Relaxed point defects in Ag2Ga2Te3S (C2)

Each is one defect in a periodic cell, named by the atoms that it adds and removes. Nearby atoms may have rearranged, and its site needn't be the most stable one. Unless it was free, the lattice is the bulk crystal's, which may come from another functional.

Ge in place of one S atom (Ag12Ga12GeS5Te18, charge -2), relaxed in r2SCAN+rVV10:
48
Lattice="-3.7427 9.3926 -5.4433 3.7427 9.3926 5.4433 5.4723 0 -10.8939" pbc="T T T"
Te 3.004 13.884 -12.36
Te 3.078 7.544 -12.263
Ag 0.978 9.262 -11.678
Te 5.358 10.671 -10.924
Ag 3.513 12.6 -9.953
Ag 3.615 6.13 -9.878
Te 1.504 10.782 -9.436
Ga 5.878 2.733 -8.775
Ga 5.956 9.2 -8.847
Ga 5.987 15.484 -8.807
Ge 4.105 1.281 -8.174
S 4.106 7.965 -8.174
S 4.106 14.287 -8.173
Ga 2.333 2.731 -7.572
Ga 2.256 9.198 -7.5
Ga 2.224 15.483 -7.538
Te 0.251 7.645 -6.862
Te 6.707 10.782 -6.908
Te 0.278 13.895 -6.847
Ag 4.596 6.131 -6.471
Ag -1.764 9.459 -6.393
Ag 4.699 12.599 -6.392
Te 2.634 4.401 -5.463
Te 2.855 10.667 -5.421
Te 2.676 16.974 -5.417
Ag 7.234 9.257 -4.667
Ag 0.797 6.26 -4.477
Ag 0.977 12.519 -4.52
Te 5.132 7.543 -4.082
Te -1.125 10.814 -4.07
Te 5.207 13.885 -3.985
Ga 3.242 2.96 -3.385
Ga 3.241 15.442 -3.377
Ga 3.265 9.178 -3.291
S 1.368 1.746 -2.726
S 1.369 7.968 -2.726
S 1.369 14.241 -2.727
Ga -0.526 9.179 -2.158
Ga -0.504 2.961 -2.065
Ga -0.503 15.44 -2.075
Te 3.865 10.815 -1.381
Ag 1.943 6.263 -0.975
Ag 1.765 12.522 -0.932
Te 0.106 4.402 0.01
Te 0.064 16.971 -0.036
Ag 4.504 9.459 0.941
Te 2.488 7.647 1.411
Te 2.461 13.895 1.396

Ge in place of one S atom (Ag12Ga12GeS5Te18), loosely relaxed in r2SCAN+rVV10:
48
Lattice="-3.7427 9.3926 -5.4433 3.7427 9.3926 5.4433 5.4723 0 -10.8939" pbc="T T T"
Te 3.064 7.554 -12.289
Te 2.99 13.927 -12.313
Ag 0.846 9.144 -11.924
Te 5.398 10.683 -10.795
Ag 3.63 6.188 -9.904
Ag 3.473 12.562 -9.942
Te 1.405 10.74 -9.655
Ga 6.016 2.898 -8.812
Ga 6.002 15.409 -8.799
Ga 5.998 9.182 -8.71
Ge 4.106 1.561 -8.174
S 4.105 7.964 -8.174
S 4.105 14.224 -8.173
Ga 2.212 9.182 -7.637
Ga 2.197 2.898 -7.529
Ga 2.208 15.409 -7.548
Te 0.268 7.631 -6.869
Te 0.253 13.826 -6.888
Te 6.804 10.74 -6.691
Ag 4.583 6.186 -6.447
Ag -1.728 9.455 -6.358
Ag 4.74 12.565 -6.402
Te 2.816 10.682 -5.552
Te 2.618 4.465 -5.448
Te 2.613 16.91 -5.431
Ag 0.972 12.511 -4.545
Ag 0.737 6.292 -4.419
Ag 7.362 9.145 -4.422
Te 5.146 7.554 -4.059
Te -1.122 10.812 -4.017
Te 5.225 13.927 -4.03
Ga 3.197 2.924 -3.428
Ga 3.242 9.215 -3.389
Ga 3.221 15.429 -3.356
S 1.368 1.686 -2.726
S 1.369 8.02 -2.725
S 1.371 14.196 -2.725
Ga -0.504 9.215 -2.061
Ga -0.479 15.429 -2.096
Ga -0.46 2.924 -2.021
Te 3.863 10.81 -1.434
Ag 2 6.291 -1.033
Ag 1.772 12.51 -0.908
Te 0.121 4.463 -0.002
Te 0.125 16.91 -0.022
Ag 4.465 9.454 0.907
Te 2.471 7.63 1.417
Te 2.485 13.826 1.436

Ge in place of one S atom (Ag12Ga12GeS5Te18, charge -1, atomic moments summing to 0.6 μB), relaxed in r2SCAN+rVV10:
48
Lattice="-3.7427 9.3926 -5.4433 3.7427 9.3926 5.4433 5.4723 0 -10.8939" pbc="T T T"
Te 3.09 7.547 -12.277
Te 2.995 13.905 -12.346
Ag 0.946 9.178 -11.742
Te 5.372 10.671 -10.869
Ag 3.505 12.601 -9.953
Ag 3.623 6.154 -9.891
Te 1.474 10.776 -9.52
Ga 5.944 2.799 -8.79
Ga 5.969 9.194 -8.789
Ga 5.994 15.459 -8.803
Ge 4.106 1.38 -8.173
S 4.106 7.961 -8.173
S 4.105 14.27 -8.172
Ga 2.267 2.799 -7.556
Ga 2.243 9.195 -7.557
Ga 2.217 15.459 -7.541
Te 0.258 7.65 -6.863
Te 0.264 13.878 -6.855
Te 6.739 10.775 -6.826
Ag 4.588 6.154 -6.457
Ag -1.755 9.463 -6.377
Ag 4.708 12.601 -6.392
Te 2.637 4.413 -5.463
Te 2.84 10.674 -5.477
Te 2.641 16.94 -5.413
Ag 7.265 9.177 -4.602
Ag 0.789 6.268 -4.474
Ag 0.977 12.517 -4.535
Te 5.12 7.546 -4.068
Te -1.116 10.814 -4.046
Te 5.216 13.905 -3.999
Ga 3.229 2.951 -3.391
Ga 3.236 15.436 -3.354
Ga 3.24 9.196 -3.333
S 1.37 1.728 -2.725
S 1.37 7.975 -2.727
S 1.37 14.223 -2.726
Ga -0.49 2.951 -2.061
Ga -0.501 9.195 -2.121
Ga -0.497 15.437 -2.098
Te 3.856 10.812 -1.406
Ag 1.948 6.268 -0.978
Ag 1.762 12.516 -0.917
Te 0.1 4.413 0.011
Te 0.099 16.938 -0.038
Ag 4.495 9.464 0.926
Te 2.481 7.65 1.41
Te 2.474 13.878 1.402
